Relaxed point defects in O5La3YTe (P3m1)

Each is one defect in a periodic cell, named by the atoms that it adds and removes. Nearby atoms may have rearranged, and its site needn't be the most stable one. Unless it was free, the lattice is the bulk crystal's, which may come from another functional.

One interstitial Y atom (La21O35Te7Y8, charge +2, atomic moments summing to 0.8 μB), loosely relaxed in r2SCAN:
71
Lattice="-7.9721 -6.904 0 -9.9651 3.452 0 0 0 -13.4768" pbc="T T T"
O -17.933 -3.452 -13.394
O -13.955 -3.493 -13.419
O -5.996 -3.477 -13.434
O -9.954 -3.448 -13.432
O -11.986 0.012 -13.431
O -3.937 0.011 -13.428
O -7.972 0.052 -13.415
La -7.968 -4.427 -12.116
La -2.162 -1.239 -12.127
La -7.787 2.197 -12.14
La -11.888 -4.609 -11.992
La -13.995 -1.205 -11.985
La -5.978 -1.152 -11.982
La -9.992 -1.085 -11.98
O -11.96 -2.299 -11.345
O -4.028 -2.343 -11.333
O -7.981 -2.239 -11.332
O -5.918 1.134 -11.328
O -9.886 -5.777 -11.221
O -15.998 -2.367 -11.242
O -9.983 1.24 -11.25
Y -0.004 0 -10.324
O -12.043 -4.554 -9.587
O -7.926 -4.636 -9.611
O -9.969 -1.237 -9.596
O -13.877 -1.089 -9.592
O -5.98 -1.148 -9.603
O -1.987 -1.088 -9.618
O -8.028 2.293 -9.631
Y -7.936 -2.362 -9.087
Y -11.964 -2.289 -9.087
Y -3.948 -2.231 -9.085
Y -6.069 1.155 -9.084
Y -10.264 -5.602 -8.902
Y -15.696 -2.135 -8.91
Y -9.948 0.868 -8.907
Te -7.979 -6.891 -7.036
Te -13.918 -3.475 -6.871
Te -9.967 -3.411 -6.878
Te -5.952 -3.409 -6.866
Te -11.997 -0.015 -6.866
Te -7.95 -0.045 -6.862
Te -4.049 0.009 -6.868
La -7.966 -4.604 -4.562
La -1.995 -1.15 -4.558
La -7.97 2.3 -4.56
La -11.939 -4.6 -4.532
La -13.953 -1.167 -4.531
La -5.981 -1.155 -4.523
La -9.97 -1.132 -4.529
O -9.946 -5.762 -3.918
O -15.958 -2.314 -3.915
O -11.949 -2.3 -3.891
O -7.981 -2.301 -3.901
O -3.984 -2.313 -3.904
O -9.964 1.174 -3.911
O -5.968 1.155 -3.91
O -11.936 -4.601 -2.092
O -7.97 -4.595 -2.097
O -13.959 -1.175 -2.085
O -5.979 -1.153 -2.083
O -2 -1.155 -2.091
O -9.97 -1.13 -2.079
O -7.961 2.296 -2.09
La -9.947 -5.762 -1.488
La -15.963 -2.307 -1.485
La -11.95 -2.301 -1.466
La -7.984 -2.29 -1.496
La -3.993 -2.333 -1.504
La -9.963 1.174 -1.48
La -5.941 1.15 -1.515

O in place of one La atom (La20O36Te7Y7, charge +1), loosely relaxed in r2SCAN:
70
Lattice="-7.9721 -6.904 0 -9.9651 3.452 0 0 0 -13.4768" pbc="T T T"
O -3.951 0.059 -13.462
O -5.73 -3.286 -13.363
O -11.98 0.036 -13.386
O -7.906 0.017 -13.447
O -10.21 -3.374 -13.331
O -9.943 3.233 -13.339
La -7.98 -4.638 -12.175
La -10.027 -1.195 -12.063
La -5.919 -1.123 -12.071
La -11.925 -4.565 -12.007
La -13.973 -1.052 -12.034
La -1.941 -1.139 -12.03
La -7.978 2.266 -12.021
O -7.959 -2.322 -11.499
O -9.931 -5.738 -11.382
O -15.951 -2.303 -11.418
O -12.038 -2.258 -11.3
O -3.937 -2.226 -11.285
O -9.956 1.083 -11.313
O -5.937 1.184 -11.294
O -7.949 -4.593 -9.634
O -9.966 -1.243 -9.62
O -5.997 -1.156 -9.637
O -14.018 -1.088 -9.593
O -1.941 -1.125 -9.588
O -7.998 2.278 -9.59
O -11.856 -4.538 -9.536
Y -7.924 -2.29 -9.338
Y -9.956 -5.766 -9.163
Y -15.94 -2.287 -9.219
Y -9.994 1.116 -9.156
Y -12.003 -2.277 -9.149
Y -3.97 -2.249 -9.128
Y -5.973 1.148 -9.115
O -9.226 -5.391 -6.966
Te -14 -3.487 -6.926
Te -17.764 -3.387 -6.893
Te -12.001 -0.078 -6.915
Te -8.111 -0.078 -6.892
Te -4.061 -0.037 -6.936
Te -6.183 -3.572 -6.829
Te -9.014 -3.324 -6.7
La -11.902 -4.623 -4.502
La -1.976 -1.114 -4.494
La -13.984 -1.179 -4.438
La -5.977 -1.156 -4.445
La -7.945 2.317 -4.385
La -9.982 -1.117 -4.326
O -11.964 -2.314 -3.89
O -3.958 -2.298 -3.909
O -9.96 1.167 -3.85
O -5.935 1.167 -3.893
O -10.143 -5.861 -3.841
O -15.735 -2.438 -3.758
O -7.973 -1.973 -3.736
O -11.955 -4.574 -2.108
O -1.944 -1.148 -2.068
O -13.936 -1.107 -2.049
O -10.014 -1.148 -1.958
O -5.904 -1.123 -2.044
O -7.968 2.261 -2.026
La -9.98 -5.744 -1.518
La -15.899 -2.316 -1.456
La -12.002 -2.331 -1.412
La -3.939 -2.277 -1.446
La -7.927 -2.23 -1.443
La -9.962 1.167 -1.388
La -5.935 1.174 -1.432
O -7.954 -4.572 -1.298
O -13.941 -3.461 -0.033

O in place of one La atom (La20O36Te7Y7, charge -1), loosely relaxed in r2SCAN:
70
Lattice="-7.9721 -6.904 0 -9.9651 3.452 0 0 0 -13.4768" pbc="T T T"
O -14.02 -3.458 -13.455
O -11.919 -0.021 -13.395
O -9.938 3.153 -13.357
O -10.165 -3.353 -13.328
O -5.782 -3.343 -13.331
La -7.969 -4.595 -12.125
La -11.946 -4.6 -12.019
La -9.987 -1.205 -12
La -5.946 -1.19 -12.024
La -1.922 -1.201 -12.016
La -13.987 -1.125 -12.006
La -7.992 2.279 -12.006
O -9.926 -5.768 -11.403
O -15.986 -2.303 -11.366
O -7.959 -2.331 -11.406
O -12.011 -2.301 -11.3
O -3.94 -2.285 -11.292
O -9.932 1.079 -11.252
O -5.968 1.127 -11.347
O -11.932 -4.629 -9.634
O -7.976 -4.585 -9.612
O -9.962 -1.223 -9.576
O -5.982 -1.176 -9.61
O -1.955 -1.153 -9.606
O -13.997 -1.141 -9.597
O -7.952 2.312 -9.603
Y -9.935 -5.798 -9.171
Y -15.955 -2.32 -9.138
Y -11.96 -2.299 -9.124
Y -7.953 -2.299 -9.148
Y -3.979 -2.285 -9.112
Y -9.958 1.148 -9.068
Y -5.963 1.138 -9.117
Te -7.951 -6.741 -6.889
Te -10.038 -3.698 -6.887
Te -6.03 -3.618 -6.857
Te -13.798 -3.504 -6.907
O -8.169 -2.918 -6.929
Te -12.065 -0.016 -6.918
Te -3.986 -0.007 -6.923
Te -7.994 0.074 -6.928
La -9.924 -1.243 -4.528
La -5.998 -1.211 -4.514
La -1.96 -1.139 -4.523
La -7.992 2.316 -4.507
La -11.962 -4.677 -4.403
La -13.955 -1.2 -4.438
O -11.955 -2.343 -3.866
O -3.97 -2.315 -3.896
O -9.96 1.074 -3.93
O -6.003 1.105 -3.871
O -10.194 -5.913 -3.755
O -15.706 -2.456 -3.773
O -7.963 -2.101 -3.8
O -9.998 -1.22 -2.079
O -5.938 -1.177 -2.061
O -1.938 -1.219 -2.067
O -7.99 2.23 -2.074
O -12 -4.613 -1.997
O -13.934 -1.131 -2.019
La -9.993 -5.827 -1.466
La -15.91 -2.368 -1.472
La -7.965 -2.3 -1.498
La -9.949 1.077 -1.46
La -11.963 -2.318 -1.415
La -3.958 -2.294 -1.447
La -6.01 1.105 -1.439
O -7.972 -4.641 -1.308
O -7.959 -0.051 -0.019
O -3.944 -0.037 -0.004

O in place of one La atom (La20O36Te7Y7, charge -3), loosely relaxed in r2SCAN:
70
Lattice="-7.9721 -6.904 0 -9.9651 3.452 0 0 0 -13.4768" pbc="T T T"
O -11.983 -0.049 -13.413
O -9.911 3.161 -13.416
O -10.165 -3.386 -13.329
O -5.813 -3.361 -13.289
La -7.955 -4.615 -12.132
La -11.933 -4.631 -12.031
La -10.032 -1.236 -11.995
La -5.941 -1.216 -12.021
La -1.932 -1.197 -12.014
La -13.993 -1.139 -11.999
La -7.995 2.267 -12.034
O -9.918 -5.778 -11.401
O -15.982 -2.336 -11.378
O -7.975 -2.348 -11.395
O -5.978 1.113 -11.393
O -12.029 -2.344 -11.299
O -3.939 -2.299 -11.297
O -9.944 1.069 -11.308
O -11.946 -4.667 -9.656
O -7.967 -4.624 -9.67
O -5.98 -1.178 -9.651
O -7.951 2.274 -9.653
O -14 -1.162 -9.623
O -9.986 -1.232 -9.629
O -1.948 -1.158 -9.635
Y -5.983 1.117 -9.15
Y -9.916 -5.78 -9.125
Y -11.962 -2.362 -9.073
Y -7.985 -2.367 -9.125
Y -15.972 -2.319 -9.107
Y -4.005 -2.335 -9.076
Y -9.957 1.131 -9.08
Te -17.916 -3.454 -6.956
Te -13.963 -3.505 -6.964
Te -9.919 -3.503 -6.958
Te -6.036 -3.484 -6.951
Te -7.962 -0.064 -7.002
Te -11.982 -0.017 -6.961
Te -3.961 0.004 -6.981
La -11.882 -4.596 -4.586
La -14.066 -1.193 -4.591
La -10.053 -1.176 -4.641
La -5.892 -1.169 -4.644
La -1.953 -1.097 -4.597
La -7.971 2.197 -4.592
O -12.037 -2.296 -3.951
O -3.937 -2.315 -3.956
O -10.042 1.119 -3.968
O -5.862 1.132 -3.963
O -7.966 -2.203 -3.889
O -10.171 -5.88 -3.806
O -15.73 -2.555 -3.836
O -7.975 -0.734 -3.542
O -11.982 -4.604 -2.074
O -10.096 -1.286 -2.062
O -1.931 -1.207 -2.085
O -14.011 -1.141 -2.099
O -7.977 2.151 -2.135
O -5.862 -1.248 -2.047
La -15.94 -2.419 -1.553
La -9.988 -5.804 -1.523
La -12.048 -2.347 -1.479
La -3.922 -2.335 -1.489
La -7.978 -2.232 -1.451
La -9.947 1.037 -1.526
La -5.966 1.062 -1.547
O -7.963 -4.601 -1.384
O -14.042 -3.48 -0.054
O -7.978 -0.116 -0.069
O -3.924 -0.01 -0.02

O in place of one La atom (La20O36Te7Y7, charge -5), relaxed in r2SCAN:
70
Lattice="-7.9721 -6.904 0 -9.9651 3.452 0 0 0 -13.4768" pbc="T T T"
O -13.997 -3.451 -13.431
O -10.123 -3.358 -13.395
O -4.007 -0.064 -13.391
O -7.947 -0.009 -13.449
O -11.964 0.088 -13.353
O -5.678 -3.368 -13.265
O -9.837 3.225 -13.316
La -7.902 -4.621 -12.167
La -11.931 -4.608 -12.082
La -9.951 -1.168 -12.058
La -5.924 -1.203 -12.067
La -13.906 -1.105 -12.027
La -1.937 -1.144 -12.041
La -7.952 2.289 -12.017
O -9.904 -5.72 -11.421
O -15.924 -2.293 -11.369
O -7.956 -2.348 -11.415
O -5.942 1.135 -11.368
O -11.938 -2.315 -11.339
O -3.912 -2.269 -11.267
O -9.926 1.11 -11.306
O -11.925 -4.628 -9.684
O -7.931 -4.61 -9.683
O -9.93 -1.188 -9.664
O -5.978 -1.159 -9.669
O -13.935 -1.157 -9.637
O -1.919 -1.107 -9.649
O -7.922 2.307 -9.643
Y -9.894 -5.742 -9.16
Y -7.956 -2.338 -9.158
Y -5.951 1.128 -9.153
Y -15.931 -2.284 -9.128
Y -11.914 -2.337 -9.127
Y -3.971 -2.309 -9.087
Y -9.935 1.16 -9.1
Te -7.943 -6.872 -6.972
Te -13.927 -3.474 -6.973
Te -9.908 -3.486 -7.009
Te -6.005 -3.447 -6.989
Te -11.934 -0.038 -6.983
Te -7.951 -0.018 -6.984
Te -3.931 0.038 -7.01
La -1.929 -1.202 -4.636
La -14.066 -1.14 -4.604
La -5.886 -1.096 -4.632
La -7.956 2.285 -4.585
La -11.82 -4.519 -4.549
La -9.95 -1.309 -4.533
O -10.336 -6.056 -3.951
O -3.932 -2.31 -3.961
O -12.132 -2.207 -4.008
O -9.933 1.125 -3.967
O -5.931 1.163 -3.968
O -7.87 -1.713 -3.893
O -15.724 -2.473 -3.807
O -9.924 -3.443 -2.965
O -5.891 -1.216 -2.086
O -13.903 -1.102 -2.075
O -1.926 -1.127 -2.092
O -7.935 2.228 -2.127
O -12.133 -4.667 -2.002
O -10.054 -0.967 -1.997
La -9.929 -5.54 -1.75
La -8.117 -2.356 -1.707
La -11.855 -2.374 -1.596
La -15.782 -2.374 -1.495
La -3.907 -2.278 -1.497
La -6.016 1.033 -1.502
La -9.951 1.229 -1.477
O -7.803 -4.64 -1.291

O in place of one La atom (La20O36Te7Y7, charge -2, atomic moments summing to 0.7 μB), loosely relaxed in r2SCAN:
70
Lattice="-7.9721 -6.904 0 -9.9651 3.452 0 0 0 -13.4768" pbc="T T T"
O -14.042 -3.432 -13.445
O -11.903 -0.035 -13.41
O -10.121 -3.346 -13.301
O -5.786 -3.34 -13.317
O -9.936 3.114 -13.35
La -7.964 -4.56 -12.106
La -11.935 -4.604 -12.049
La -5.944 -1.219 -11.977
La -1.901 -1.23 -12.021
La -13.98 -1.138 -12.003
La -8.001 2.309 -11.999
La -9.96 -1.233 -11.947
O -9.912 -5.78 -11.438
O -5.975 1.123 -11.401
O -15.993 -2.278 -11.347
O -12.006 -2.322 -11.307
O -7.94 -2.331 -11.308
O -3.927 -2.307 -11.274
O -9.909 1.055 -11.241
O -11.947 -4.665 -9.681
O -7.995 -4.598 -9.592
O -13.966 -1.163 -9.607
O -1.924 -1.164 -9.617
O -5.937 -1.147 -9.589
O -7.939 2.332 -9.618
O -9.976 -1.262 -9.536
Y -9.895 -5.823 -9.21
Y -5.943 1.146 -9.156
Y -15.957 -2.278 -9.092
Y -11.992 -2.325 -9.114
Y -3.955 -2.312 -9.069
Y -7.955 -2.316 -8.971
Y -9.925 1.142 -9.046
Te -7.964 -6.789 -6.902
Te -10.255 -3.828 -6.926
Te -13.913 -3.493 -6.917
Te -5.923 -3.473 -6.909
Te -11.929 -0.041 -6.93
Te -3.925 0.067 -6.924
Te -7.873 0.184 -6.934
O -8.886 -2.424 -6.835
La -9.859 -1.323 -4.67
La -13.959 -1.174 -4.517
La -5.975 -1.21 -4.542
La -1.936 -1.158 -4.526
La -8.001 2.312 -4.503
La -12.002 -4.662 -4.37
O -11.954 -2.34 -3.899
O -3.944 -2.307 -3.91
O -9.94 1.029 -3.95
O -15.677 -2.463 -3.773
O -7.915 -2.111 -3.813
O -6.016 1.1 -3.845
O -10.229 -5.929 -3.737
O -9.978 -1.263 -2.111
O -5.917 -1.184 -2.071
O -1.91 -1.24 -2.075
O -7.988 2.218 -2.057
O -12.005 -4.605 -1.952
O -13.923 -1.121 -2.039
La -9.984 -5.851 -1.459
La -15.886 -2.37 -1.484
La -7.953 -2.308 -1.516
La -3.947 -2.295 -1.457
La -9.933 1.022 -1.482
La -11.947 -2.291 -1.443
La -6.017 1.078 -1.419
O -7.963 -4.665 -1.306
O -7.963 -0.112 -0.05
O -3.916 -0.065 -0.016

O in place of one Y atom (La21O36Te7Y6, charge +1), loosely relaxed in r2SCAN:
70
Lattice="-7.9721 -6.904 0 -9.9651 3.452 0 0 0 -13.4768" pbc="T T T"
O -9.917 -3.484 -13.442
O -8.026 0.016 -13.442
La -11.919 -4.571 -12.066
O -15.956 -2.342 -12.118
La -9.968 -1.163 -12.1
La -5.981 -1.162 -12.101
La -8.032 -4.598 -11.98
La -2.04 -1.146 -12.039
La -8.013 2.204 -12
La -13.927 -1.151 -11.933
O -7.957 -2.249 -11.453
O -5.906 1.143 -11.496
O -10.015 -5.797 -11.39
O -11.914 -2.324 -11.4
O -4.03 -2.279 -11.407
O -10.075 1.118 -11.435
O -7.984 1.719 -9.754
O -8.39 -4.343 -9.726
O -9.963 -1.158 -9.66
O -5.968 -1.17 -9.669
O -13.559 -0.935 -9.664
O -12.004 -4.57 -9.615
O -2.001 -1.122 -9.607
Y -8.03 -2.266 -9.258
Y -5.957 1.033 -9.302
Y -10.024 -5.675 -9.184
Y -11.897 -2.254 -9.182
Y -3.917 -2.271 -9.17
Y -10.004 1.086 -9.207
Te -14.86 -3.61 -7.11
Te -6.03 -3.454 -6.989
Te -17.713 -3.409 -7.029
Te -9.952 -3.416 -6.86
Te -11.885 0.009 -6.867
Te -7.848 0.02 -6.872
Te -3.958 0.073 -6.906
O -14.74 -1.583 -6.822
La -11.94 -4.613 -4.498
La -7.974 -4.615 -4.458
La -13.975 -1.164 -4.506
La -9.98 -1.166 -4.476
La -2.014 -1.199 -4.523
La -5.958 -1.125 -4.441
La -8.028 2.277 -4.291
O -9.948 -5.788 -3.953
O -15.964 -2.32 -3.915
O -12 -2.316 -3.94
O -7.949 -2.312 -3.913
O -4.015 -2.334 -3.921
O -9.99 1.13 -3.858
O -5.983 1.202 -3.882
O -11.903 -4.623 -2.175
O -2.043 -1.205 -2.188
O -7.956 -4.625 -2.081
O -14.001 -1.183 -2.088
O -9.979 -1.18 -2.094
O -5.995 -1.1 -2.12
O -7.995 2.317 -1.969
La -9.954 -5.829 -1.459
La -12.008 -2.321 -1.456
La -7.958 -2.319 -1.447
La -4.022 -2.335 -1.442
La -10.038 1.142 -1.399
La -5.918 1.194 -1.402
La -15.942 -2.272 -1.27
O -13.716 -3.532 -0.126
O -5.995 -3.274 -0.127
O -0.259 -0.131 -0.097
O -3.964 -0.008 -0.094
O -12.025 -0.044 -0.04

O in place of one Y atom (La21O36Te7Y6, charge -1), relaxed in r2SCAN:
70
Lattice="-7.9721 -6.904 0 -9.9651 3.452 0 0 0 -13.4768" pbc="T T T"
O -12.011 -0.027 -13.459
O -7.982 0.069 -13.471
O -9.866 -3.436 -13.445
La -11.938 -4.588 -12.082
O -15.95 -2.278 -12.102
La -9.94 -1.14 -12.082
La -8.011 -4.521 -11.962
La -2.023 -1.172 -12.04
La -13.901 -1.105 -11.973
La -5.976 -1.106 -12.045
La -7.977 2.274 -11.957
O -9.982 -5.794 -11.45
O -11.896 -2.328 -11.447
O -7.935 -2.198 -11.385
O -4.035 -2.243 -11.397
O -10.022 1.149 -11.421
O -5.921 1.19 -11.42
O -11.967 -4.582 -9.659
O -8.419 -4.303 -9.717
O -9.955 -1.125 -9.658
O -13.52 -0.903 -9.731
O -7.973 1.865 -9.698
O -5.957 -1.115 -9.62
O -1.992 -1.128 -9.633
Y -10.028 -5.664 -9.22
Y -11.893 -2.225 -9.22
Y -9.973 1.112 -9.17
Y -5.98 1.099 -9.175
Y -3.948 -2.285 -9.126
Y -7.991 -2.243 -9.133
Te -13.926 -3.465 -7.008
Te -6.034 -3.501 -6.964
Te -17.909 -3.447 -7.02
Te -10.153 -3.413 -6.882
Te -11.929 0.026 -6.862
Te -7.973 0.047 -6.868
Te -3.823 -0.008 -6.902
O -15.923 -3.159 -6.501
La -5.989 -1.142 -4.585
La -11.933 -4.629 -4.484
La -7.95 -4.6 -4.534
La -13.999 -1.153 -4.545
La -1.991 -1.196 -4.507
La -9.979 -1.143 -4.52
La -7.965 2.33 -4.487
O -9.915 -5.785 -3.924
O -12.002 -2.298 -3.913
O -7.98 -2.316 -3.94
O -4.018 -2.323 -3.939
O -9.938 1.164 -3.891
O -5.965 1.191 -3.922
O -15.964 -2.273 -3.828
O -2.032 -1.198 -2.16
O -6.006 -1.095 -2.205
O -11.888 -4.611 -2.14
O -7.957 -4.598 -2.094
O -13.985 -1.148 -2.09
O -9.976 -1.145 -2.103
O -7.963 2.342 -2.053
La -9.915 -5.806 -1.461
La -11.997 -2.292 -1.472
La -7.948 -2.299 -1.485
La -4.058 -2.288 -1.48
La -5.953 1.191 -1.465
La -9.959 1.186 -1.447
La -15.952 -2.288 -1.323
O -13.741 -3.536 -0.127
O -6.01 -3.192 -0.122
O -0.187 -0.122 -0.147
O -4.003 -0.009 -0.083

O in place of one Y atom (La21O36Te7Y6, charge -3), loosely relaxed in r2SCAN:
70
Lattice="-7.9721 -6.904 0 -9.9651 3.452 0 0 0 -13.4768" pbc="T T T"
O -9.89 -3.502 -13.408
O -12.041 -0.084 -13.375
O -7.973 0.119 -13.415
O -15.913 -2.347 -12.202
La -11.875 -4.648 -11.977
La -7.972 -4.557 -11.965
La -9.971 -1.163 -11.965
La -2.033 -1.209 -11.991
La -5.976 -1.115 -11.992
La -13.873 -1.164 -11.891
La -7.978 2.204 -11.911
O -7.954 -2.177 -11.387
O -5.895 1.183 -11.353
O -9.923 -5.879 -11.321
O -11.883 -2.403 -11.321
O -4.062 -2.302 -11.346
O -10.051 1.132 -11.342
O -7.189 -4.317 -9.727
O -8.693 -4.195 -9.697
O -13.498 -0.96 -9.662
O -7.984 1.781 -9.678
O -11.917 -4.676 -9.561
O -2.066 -1.208 -9.562
O -9.955 -1.141 -9.571
O -5.945 -1.1 -9.575
Y -3.983 -2.36 -9.057
Y -9.976 1.106 -9.058
Y -5.983 1.14 -9.061
Y -10.078 -5.885 -9.019
Y -11.894 -2.325 -9.046
Y -7.893 -2.204 -9.049
Te -7.947 -6.88 -6.944
Te -13.956 -3.429 -6.905
Te -9.936 -3.45 -6.818
Te -5.951 -3.445 -6.818
Te -11.932 -0.023 -6.822
Te -7.987 0.001 -6.814
Te -3.997 -0.032 -6.847
La -11.937 -4.598 -4.579
La -7.932 -4.629 -4.564
La -13.968 -1.166 -4.555
La -1.971 -1.178 -4.574
La -7.952 2.335 -4.577
La -9.955 -1.16 -4.487
La -5.985 -1.154 -4.539
O -9.915 -5.8 -3.919
O -15.934 -2.31 -3.894
O -11.957 -2.297 -3.872
O -7.974 -2.329 -3.857
O -4.007 -2.323 -3.887
O -9.923 1.153 -3.882
O -5.972 1.195 -3.907
O -11.876 -4.632 -2.175
O -2.022 -1.229 -2.16
O -13.979 -1.182 -2.05
O -5.991 -1.102 -2.13
O -7.952 2.341 -2.065
O -7.93 -4.637 -2.045
O -9.958 -1.151 -2.036
La -9.928 -5.839 -1.488
La -4.039 -2.316 -1.467
La -9.941 1.186 -1.453
La -5.927 1.207 -1.472
La -11.972 -2.345 -1.446
La -7.937 -2.322 -1.444
La -15.93 -2.312 -1.319
O -13.646 -3.595 -0.106
O -6.032 -3.209 -0.091
O -0.223 -0.172 -0.115
O -3.956 -0.022 -0.038

O in place of one Y atom (La21O36Te7Y6, charge -5), loosely relaxed in r2SCAN:
70
Lattice="-7.9721 -6.904 0 -9.9651 3.452 0 0 0 -13.4768" pbc="T T T"
O -12.045 -0.036 -13.447
O -15.916 -2.466 -12.172
La -11.907 -4.653 -11.983
La -10.105 -1.175 -11.987
La -1.946 -1.137 -11.975
La -7.953 2.115 -11.956
La -5.999 -1.255 -11.899
La -14.071 -1.055 -11.757
La -7.79 -4.505 -11.701
O -9.929 -5.803 -11.381
O -8.112 -2.139 -11.44
O -3.908 -2.116 -11.37
O -10.022 1.083 -11.369
O -5.903 1.136 -11.364
O -11.983 -2.413 -11.345
O -5.984 -3.462 -10.466
O -8.011 1.837 -9.689
O -11.955 -4.657 -9.562
O -8.571 -4.314 -9.591
O -9.989 -1.168 -9.574
O -1.902 -1.122 -9.576
O -13.359 -0.904 -9.619
O -6.036 -0.973 -9.524
Y -4.221 -2.426 -9.124
Y -7.883 -2.332 -9.116
Y -10.003 1.1 -9.068
Y -6.015 1.172 -9.062
Y -10.026 -5.797 -9.048
Y -11.859 -2.34 -9.046
Te -13.973 -3.447 -6.869
Te -4.021 -0.056 -6.857
Te -9.956 3.436 -6.86
Te -6.029 -3.514 -6.818
Te -9.95 -3.449 -6.777
Te -11.978 -0.015 -6.797
Te -8.014 -0.038 -6.809
La -7.961 -4.653 -4.502
La -11.954 -4.631 -4.55
La -13.989 -1.193 -4.508
La -9.992 -1.18 -4.472
La -6.011 -1.19 -4.522
La -2.001 -1.186 -4.537
La -7.973 2.305 -4.544
O -9.931 -5.803 -3.866
O -4.027 -2.354 -3.865
O -15.959 -2.335 -3.856
O -9.954 1.132 -3.865
O -5.991 1.135 -3.899
O -11.993 -2.324 -3.842
O -8.006 -2.346 -3.823
O -11.908 -4.657 -2.183
O -9.991 -1.176 -2.054
O -6.01 -1.171 -2.128
O -2.038 -1.221 -2.147
O -7.968 2.299 -2.084
O -7.945 -4.634 -2.016
O -14.015 -1.204 -2.033
La -9.95 -5.821 -1.415
La -12.005 -2.387 -1.401
La -7.981 -2.324 -1.384
La -4.023 -2.337 -1.417
La -5.937 1.135 -1.447
La -9.972 1.152 -1.445
La -15.965 -2.368 -1.283
O -13.725 -3.689 -0.161
O -10.126 3.236 -0.175
O -10.054 -3.453 -0.054
O -5.993 -3.243 -0.064
O -3.952 0.017 -0.114
O -7.975 0.059 -0.039

O in place of one Y atom (La21O36Te7Y6, charge -2, atomic moments summing to 0.6 μB), loosely relaxed in r2SCAN:
70
Lattice="-7.9721 -6.904 0 -9.9651 3.452 0 0 0 -13.4768" pbc="T T T"
O -7.984 0.071 -13.458
O -9.868 -3.437 -13.438
O -12.014 -0.031 -13.447
La -11.933 -4.589 -12.071
O -15.947 -2.278 -12.098
La -9.942 -1.137 -12.066
La -8.017 -4.521 -11.959
La -2.03 -1.174 -12.04
La -13.891 -1.108 -11.964
La -5.982 -1.095 -12.041
La -7.982 2.269 -11.954
O -9.979 -5.801 -11.444
O -11.891 -2.333 -11.43
O -7.935 -2.197 -11.381
O -4.047 -2.246 -11.398
O -10.032 1.153 -11.415
O -5.919 1.201 -11.414
O -11.955 -4.587 -9.655
O -8.419 -4.306 -9.725
O -13.509 -0.9 -9.729
O -7.982 1.856 -9.708
O -9.954 -1.122 -9.649
O -5.96 -1.104 -9.621
O -2.014 -1.136 -9.639
Y -10.022 -5.675 -9.195
Y -11.891 -2.239 -9.184
Y -9.981 1.127 -9.15
Y -5.984 1.119 -9.153
Y -3.958 -2.285 -9.117
Y -7.987 -2.247 -9.113
Te -13.853 -3.455 -6.992
Te -6.007 -3.49 -6.962
Te -0.087 0.009 -6.998
Te -10.065 -3.431 -6.873
Te -11.945 0.025 -6.865
Te -3.876 0.014 -6.901
Te -7.978 0.06 -6.873
O -15.952 -3.259 -6.503
La -7.934 -4.616 -4.564
La -14.002 -1.164 -4.57
La -5.993 -1.142 -4.604
La -7.963 2.34 -4.552
La -11.925 -4.611 -4.523
La -1.996 -1.191 -4.533
La -9.972 -1.142 -4.527
O -9.914 -5.783 -3.925
O -11.99 -2.287 -3.909
O -7.98 -2.322 -3.934
O -4.026 -2.326 -3.943
O -9.946 1.163 -3.895
O -5.954 1.196 -3.93
O -15.952 -2.263 -3.809
O -11.884 -4.604 -2.151
O -2.036 -1.198 -2.164
O -6.008 -1.091 -2.205
O -7.957 -4.602 -2.087
O -13.977 -1.147 -2.083
O -9.97 -1.142 -2.095
O -7.962 2.344 -2.043
La -9.918 -5.807 -1.477
La -11.992 -2.293 -1.479
La -7.944 -2.302 -1.491
La -4.062 -2.287 -1.493
La -9.956 1.193 -1.463
La -5.947 1.201 -1.489
La -15.948 -2.289 -1.334
O -13.727 -3.536 -0.127
O -6.01 -3.184 -0.128
O -0.195 -0.126 -0.146
O -4.005 -0.004 -0.085

Te in place of one La atom (La20O35Te8Y7, charge +1), relaxed in r2SCAN:
70
Lattice="-7.9721 -6.904 0 -9.9651 3.452 0 0 0 -13.4768" pbc="T T T"
O -11.976 0.002 -13.452
O -10.193 -3.388 -13.352
O -5.79 -3.293 -13.362
O -9.933 3.214 -13.363
La -7.986 -4.61 -12.174
La -10.019 -1.236 -12.073
La -1.917 -1.154 -12.065
La -14.006 -1.074 -12.066
La -11.962 -4.599 -12.029
La -5.971 -1.159 -12.028
La -7.992 2.286 -12.029
O -9.931 -5.741 -11.384
O -7.98 -2.35 -11.396
O -15.989 -2.284 -11.395
O -12.068 -2.277 -11.36
O -9.946 1.042 -11.36
O -3.921 -2.233 -11.347
O -5.985 1.146 -11.299
O -11.908 -4.572 -9.609
O -10.003 -1.26 -9.642
O -5.985 -1.22 -9.608
O -14.035 -1.084 -9.632
O -1.902 -1.134 -9.632
O -8.037 2.322 -9.614
O -7.983 -4.61 -9.534
Y -9.965 -5.758 -9.193
Y -15.964 -2.31 -9.198
Y -12.067 -2.274 -9.202
Y -7.98 -2.314 -9.202
Y -3.913 -2.247 -9.191
Y -9.961 1.035 -9.202
Y -5.988 1.145 -9.095
Te -13.931 -3.432 -6.955
Te -11.958 -0.017 -6.959
Te -8.019 0.018 -6.956
Te -3.988 -0.041 -6.956
Te -10.023 -3.417 -6.851
Te -5.972 -3.415 -6.857
Te -9.955 3.352 -6.849
Te -7.988 -4.615 -5.428
La -11.966 -4.616 -4.505
La -13.955 -1.162 -4.493
La -2.004 -1.151 -4.489
La -9.96 -1.14 -4.47
La -5.99 -1.132 -4.491
La -7.957 2.298 -4.493
O -10.078 -5.816 -3.9
O -15.809 -2.389 -3.874
O -11.969 -2.3 -3.903
O -3.986 -2.3 -3.907
O -7.971 -2.117 -3.853
O -9.97 1.143 -3.898
O -5.974 1.152 -3.895
O -11.975 -4.585 -2.112
O -9.995 -1.173 -2.056
O -1.968 -1.153 -2.083
O -13.965 -1.124 -2.079
O -5.943 -1.137 -2.096
O -7.984 2.264 -2.101
La -10.003 -5.752 -1.52
La -15.922 -2.343 -1.514
La -11.996 -2.306 -1.452
La -7.945 -2.255 -1.503
La -3.972 -2.281 -1.451
La -9.956 1.13 -1.444
La -5.977 1.156 -1.443
O -7.969 -4.601 -1.315
O -14.01 -3.474 -0.041
O -7.929 -0.04 -0.027
O -3.964 0.061 -0.019
